Relaxed point defects in CuCdAlTe3 (Cm)

Each is one defect in a periodic cell, named by the atoms that it adds and removes. Nearby atoms may have rearranged, and its site needn't be the most stable one. Unless it was free, the lattice is the bulk crystal's, which may come from another functional.

Sb in place of one Te atom (Al16Cd16Cu16SbTe47, charge -1), relaxed in r2SCAN+rVV10:
96
Lattice="5.3039 8.6835 -11.2311 -5.3039 8.6835 11.2311 11.799 8.6835 5.6025" pbc="T T T"
Cu 5.307 8.684 -11.225
Te 8.534 10.853 -7.838
Al 5.935 10.851 -7.674
Te 5.155 8.684 -6.292
Te 5.165 13.018 -6.283
Te 12.385 15.198 -6.301
Cu 2.651 8.684 -5.604
Cu 9.88 10.857 -5.626
Cu 9.883 15.197 -5.621
Te 2.131 6.499 -4.39
Te 2.131 10.868 -4.389
Te 9.363 13.024 -4.392
Cd 6.623 8.684 -3.841
Cd 6.624 13.021 -3.833
Cd 13.842 15.197 -3.848
Te 5.885 6.516 -2.211
Te 5.885 10.852 -2.211
Te 13.119 13.016 -2.23
Te 5.884 15.195 -2.217
Te 13.108 17.367 -2.222
Al 3.276 6.521 -2.078
Al 3.276 10.847 -2.077
Al 10.512 13.038 -2.071
Al 3.282 15.192 -2.061
Al 10.501 17.368 -2.051
Te 2.509 4.348 -0.68
Te 2.529 8.684 -0.669
Te 9.736 10.859 -0.692
Te 2.508 13.021 -0.679
Te 9.744 15.187 -0.683
Te 2.504 17.368 -0.682
Te 9.745 19.549 -0.683
Cu 0.02 8.687 0.014
Cu 7.233 10.859 -0.002
Cu 7.238 15.202 -0.007
Cu 7.238 19.534 -0.007
Te -0.513 2.175 1.236
Te -0.5 6.516 1.246
Te 6.731 8.684 1.233
Te -0.502 10.853 1.247
Te 6.724 13.03 1.236
Te -0.513 15.192 1.235
Te 6.705 17.368 1.228
Cd 3.977 4.342 1.771
Cd 3.984 8.684 1.771
Cd 11.188 10.862 1.772
Cd 3.978 13.026 1.771
Cd 11.162 15.323 1.829
Cd 3.98 17.367 1.767
Cd 11.163 19.41 1.83
Te 3.239 6.514 3.398
Te 10.467 8.684 3.392
Te 3.239 10.854 3.397
Te 10.467 13.025 3.378
Te 3.23 15.198 3.393
Te 10.467 21.709 3.377
Al 7.94 17.367 3.528
Sb 10.506 17.366 3.473
Al 0.633 6.501 3.562
Al 7.868 8.683 3.557
Al 0.634 10.867 3.562
Al 7.875 13.034 3.563
Al 0.631 15.2 3.557
Al 7.875 21.7 3.563
Te -0.139 8.684 4.939
Te 7.081 10.853 4.93
Te -0.139 13.033 4.948
Te 7.064 15.193 4.919
Te 7.064 19.54 4.919
Cu -2.645 4.346 5.614
Cu -2.646 8.683 5.611
Cu 4.58 10.855 5.61
Cu -2.643 13.021 5.614
Cu 11.798 13.031 5.597
Cu 4.576 15.195 5.606
Cu 11.797 21.704 5.597
Te -3.166 6.515 6.847
Te 4.068 8.684 6.845
Te -3.166 10.851 6.847
Te 4.059 13.027 6.839
Te 4.065 17.367 6.842
Cd 8.543 15.199 7.349
Cd 1.324 8.683 7.391
Cd 8.538 10.854 7.383
Cd 1.32 13.03 7.398
Cd 8.541 19.536 7.35
Te 0.58 10.855 9.014
Te 7.815 13.036 9
Te 7.812 17.367 8.997
Al -2.022 10.859 9.17
Al 5.209 13.013 9.16
Al 5.21 17.367 9.167
Te 4.431 15.192 10.539
Cu 1.929 15.192 11.229
Te 1.419 13.021 12.467
Cd 5.884 15.189 13.003

Sb in place of one Te atom (Al16Cd16Cu16SbTe47, atomic moments summing to 0.7 μB), relaxed in r2SCAN+rVV10:
96
Lattice="5.3039 8.6835 -11.2311 -5.3039 8.6835 11.2311 11.799 8.6835 5.6025" pbc="T T T"
Te 8.54 10.852 -7.854
Al 5.934 10.864 -7.692
Te 5.156 8.697 -6.3
Te 5.172 13.055 -6.324
Te 12.379 15.182 -6.315
Cu 2.649 8.682 -5.605
Cu 9.869 10.854 -5.628
Te 2.119 6.498 -4.403
Te 2.158 10.882 -4.405
Te 9.361 13.026 -4.399
Cd 6.625 8.687 -3.852
Cd 6.618 13.032 -3.85
Cd 13.84 15.193 -3.86
Te 5.883 6.53 -2.212
Te 5.907 10.863 -2.225
Te 13.125 13.011 -2.245
Te 5.886 15.199 -2.222
Te 13.114 17.361 -2.229
Al 3.273 6.509 -2.095
Al 3.3 10.878 -2.089
Al 10.519 13.024 -2.075
Al 3.279 15.203 -2.062
Al 10.508 17.364 -2.051
Te 2.504 4.35 -0.685
Te 2.527 8.7 -0.717
Te 9.742 10.849 -0.696
Te 2.513 13.031 -0.685
Te 9.742 15.183 -0.683
Te 2.506 17.371 -0.676
Te 9.755 19.526 -0.644
Cu 0.031 8.712 0.012
Cu 7.24 10.86 -0.005
Cu 7.233 15.203 -0.009
Cu 7.235 19.527 -0.007
Te -0.513 2.18 1.218
Te -0.527 6.523 1.196
Te 6.732 8.686 1.218
Te -0.505 10.875 1.233
Te 6.732 13.027 1.226
Te -0.514 15.198 1.225
Te 6.751 17.362 1.241
Cd 3.992 4.337 1.755
Cd 3.989 8.697 1.757
Cd 11.192 10.85 1.763
Cd 3.993 13.035 1.76
Cd 11.159 15.298 1.822
Cd 3.999 17.363 1.761
Cd 11.232 19.448 1.858
Te 3.246 6.522 3.367
Te 10.47 8.677 3.379
Te 3.247 10.862 3.384
Te 10.472 13.007 3.361
Te 3.229 15.199 3.384
Sb 10.502 17.364 3.447
Te 10.471 21.713 3.372
Al 0.641 6.542 3.529
Al 0.622 15.206 3.548
Al 7.867 8.672 3.55
Al 0.639 10.873 3.566
Al 7.881 13.012 3.553
Al 7.914 17.34 3.586
Al 7.876 21.686 3.552
Te -0.142 8.694 4.933
Te 7.081 10.841 4.925
Te -0.143 13.033 4.948
Te 7.043 15.164 4.921
Te 7.056 19.534 4.923
Cu -2.632 4.365 5.599
Cu 4.571 6.513 5.601
Cu 11.798 8.687 5.601
Cu 4.577 10.856 5.606
Cu 11.784 13.03 5.581
Cu 4.554 15.177 5.608
Cu 11.797 21.719 5.578
Te -3.163 6.517 6.844
Te 4.072 8.684 6.839
Te -3.163 10.849 6.844
Te 4.069 17.359 6.837
Te 4.055 13.011 6.858
Cd 8.523 15.193 7.345
Cd 8.539 19.531 7.337
Cd 1.336 8.684 7.393
Cd 8.54 10.843 7.376
Cd 1.315 13.038 7.415
Te 0.583 10.849 9.017
Te 7.82 13.025 8.992
Te 7.821 17.364 8.986
Al -2.027 10.861 9.17
Al 5.215 13.002 9.182
Al 5.214 17.359 9.163
Te 4.437 15.189 10.545
Cu 1.931 15.196 11.227
Cu 9.148 17.367 11.211
Cu 9.147 21.701 11.212
Te 1.428 13.022 12.455
Cd 5.893 15.187 13.002

Be in place of one Al atom (Al15BeCd16Cu16Te48, charge -1), relaxed in r2SCAN+rVV10:
96
Lattice="5.3039 8.6835 -11.2311 -5.3039 8.6835 11.2311 11.799 8.6835 5.6025" pbc="T T T"
Te 8.543 10.837 -7.848
Al 5.946 10.851 -7.686
Te 5.156 8.684 -6.3
Te 5.16 13.022 -6.298
Te 12.384 15.18 -6.319
Te 2.113 6.512 -4.391
Te 2.113 10.854 -4.391
Te 9.375 13.006 -4.409
Cd 13.838 15.188 -3.863
Cd 6.635 8.684 -3.85
Cd 6.632 13.038 -3.842
Te 5.877 6.513 -2.227
Te 5.877 10.856 -2.227
Te 13.12 13.004 -2.247
Te 5.896 15.203 -2.205
Te 13.111 17.367 -2.24
Al 3.271 6.516 -2.076
Al 3.272 10.851 -2.076
Al 10.516 13.035 -2.081
Al 3.291 15.201 -2.066
Al 10.504 17.368 -2.069
Te 2.509 4.342 -0.687
Te 2.478 8.684 -0.698
Te 9.728 10.856 -0.701
Te 2.508 13.026 -0.687
Te 9.732 15.195 -0.693
Te 2.525 17.367 -0.67
Te 9.734 19.541 -0.692
Cu 7.224 10.858 -0.01
Cu 14.451 13.027 -0.023
Cu 7.229 15.239 0.031
Cu 14.449 17.366 -0.019
Cu 7.231 19.495 0.033
Te -0.513 2.173 1.225
Te -0.524 6.521 1.222
Te 6.706 8.683 1.221
Te -0.524 10.844 1.222
Te 6.722 13.032 1.224
Te -0.513 15.194 1.225
Te 6.812 17.367 1.355
Cd 3.952 8.683 1.747
Cd 4.082 17.367 1.748
Cd 3.978 4.329 1.768
Cd 11.188 10.867 1.758
Cd 3.979 13.037 1.767
Cd 11.16 15.271 1.807
Cd 11.16 19.464 1.807
Te 3.228 6.511 3.383
Te 10.464 8.684 3.379
Te 3.229 10.855 3.383
Te 10.456 13.032 3.375
Te 3.239 15.213 3.382
Te 10.296 17.368 3.407
Te 10.456 21.703 3.376
Al 0.623 6.51 3.539
Al 7.856 8.684 3.546
Al 0.623 10.857 3.538
Al 0.642 15.199 3.545
Be 7.857 17.368 3.536
Al 7.847 13.094 3.564
Al 7.847 21.642 3.565
Te 7.115 15.31 4.836
Te 7.114 19.426 4.836
Te -0.141 8.684 4.931
Te 7.08 10.872 4.912
Te -0.143 13.029 4.933
Cu 11.747 17.365 5.537
Cu 4.576 6.506 5.599
Cu -2.648 8.683 5.606
Cu 4.577 10.861 5.599
Cu 11.798 13.031 5.591
Cu 4.637 15.205 5.571
Cu 4.637 19.526 5.572
Cu 11.798 21.702 5.592
Te -3.165 6.512 6.844
Te 4.067 8.683 6.831
Te -3.164 10.853 6.845
Te 4.07 13.043 6.822
Te 4.071 17.366 6.824
Cd 8.495 15.208 7.295
Cd 8.495 19.527 7.295
Cd 1.321 8.684 7.387
Cd 8.535 10.863 7.368
Cd 1.328 13.013 7.39
Te 0.593 10.848 9.028
Te 7.816 13.047 8.984
Te 7.815 17.368 8.989
Al 5.212 13.017 9.15
Al 5.214 17.367 9.149
Al -2.011 10.851 9.166
Te 4.423 15.195 10.53
Cu -5.29 8.684 11.223
Cu 9.146 13.022 11.208
Cu 1.919 15.191 11.221
Te 1.417 13.017 12.456
Cd 5.883 15.185 12.989

Be in place of one Al atom (Al15BeCd16Cu16Te48, atomic moments summing to 0.8 μB), relaxed in r2SCAN+rVV10:
96
Lattice="5.3039 8.6835 -11.2311 -5.3039 8.6835 11.2311 11.799 8.6835 5.6025" pbc="T T T"
Te 8.551 10.834 -7.852
Al 5.945 10.853 -7.69
Te 5.159 8.684 -6.304
Te 5.159 13.021 -6.301
Te 12.385 15.179 -6.323
Te 2.112 6.513 -4.399
Te 2.112 10.853 -4.399
Te 9.379 13.007 -4.415
Cd 6.634 8.684 -3.855
Cd 13.84 15.187 -3.868
Cd 6.633 13.034 -3.847
Te 13.121 13.006 -2.25
Te 5.877 6.514 -2.233
Te 5.878 10.854 -2.233
Te 5.901 15.201 -2.214
Te 13.117 17.368 -2.247
Al 3.266 6.516 -2.079
Al 3.266 10.851 -2.079
Al 10.513 13.03 -2.082
Al 3.291 15.2 -2.067
Al 10.506 17.368 -2.075
Te 2.508 4.341 -0.689
Te 2.473 8.684 -0.701
Te 9.726 10.858 -0.699
Te 2.507 13.026 -0.69
Te 9.735 15.196 -0.699
Te 2.528 17.368 -0.673
Te 9.737 19.54 -0.699
Cu 7.221 10.859 -0.016
Cu 14.45 13.028 -0.027
Cu 7.233 15.241 0.014
Cu 14.452 17.366 -0.024
Cu 7.236 19.489 0.015
Te -0.509 2.173 1.218
Te -0.525 6.52 1.216
Te 6.707 8.683 1.215
Te -0.525 10.844 1.214
Te 6.726 13.036 1.216
Te -0.509 15.194 1.218
Te 6.822 17.365 1.347
Cd 3.953 8.683 1.746
Cd 4.082 17.367 1.742
Cd 3.982 4.329 1.764
Cd 11.188 10.866 1.758
Cd 3.981 13.036 1.763
Cd 11.156 15.27 1.803
Cd 11.157 19.467 1.803
Te 3.228 6.509 3.377
Te 10.465 8.684 3.376
Te 3.228 10.857 3.377
Te 10.456 13.035 3.371
Te 3.248 15.215 3.378
Te 10.295 17.368 3.4
Te 10.456 21.702 3.372
Al 0.62 6.512 3.539
Al 7.854 8.684 3.544
Al 0.62 10.855 3.538
Al 0.641 15.198 3.541
Be 7.842 17.369 3.544
Al 7.843 13.095 3.563
Al 7.843 21.642 3.562
Te 7.114 15.31 4.839
Te 7.114 19.426 4.839
Te -0.145 8.684 4.929
Te 7.081 10.874 4.907
Te -0.145 13.03 4.929
Cu 11.745 17.364 5.531
Cu 4.578 6.505 5.59
Cu 4.578 10.862 5.59
Cu 11.799 13.033 5.585
Cu 4.637 15.206 5.569
Cu 4.637 19.525 5.571
Cu 11.798 21.7 5.586
Te -3.163 6.511 6.84
Te 4.071 8.684 6.821
Te -3.163 10.854 6.84
Te 4.075 13.042 6.816
Te 4.077 17.365 6.822
Cd 8.494 15.208 7.302
Cd 8.494 19.527 7.302
Cd 1.326 8.684 7.38
Cd 8.536 10.865 7.363
Cd 1.329 13.017 7.384
Te 0.599 10.85 9.019
Te 7.817 13.045 8.981
Te 7.812 17.367 8.99
Al 5.209 13.022 9.149
Al -2.011 10.852 9.164
Al 5.208 17.367 9.155
Te 4.42 15.194 10.532
Cu -5.287 8.683 11.217
Cu 9.146 13.021 11.204
Cu 1.915 15.19 11.215
Cu 9.148 17.366 11.205
Te 1.422 13.012 12.446
Cd 5.884 15.186 12.989
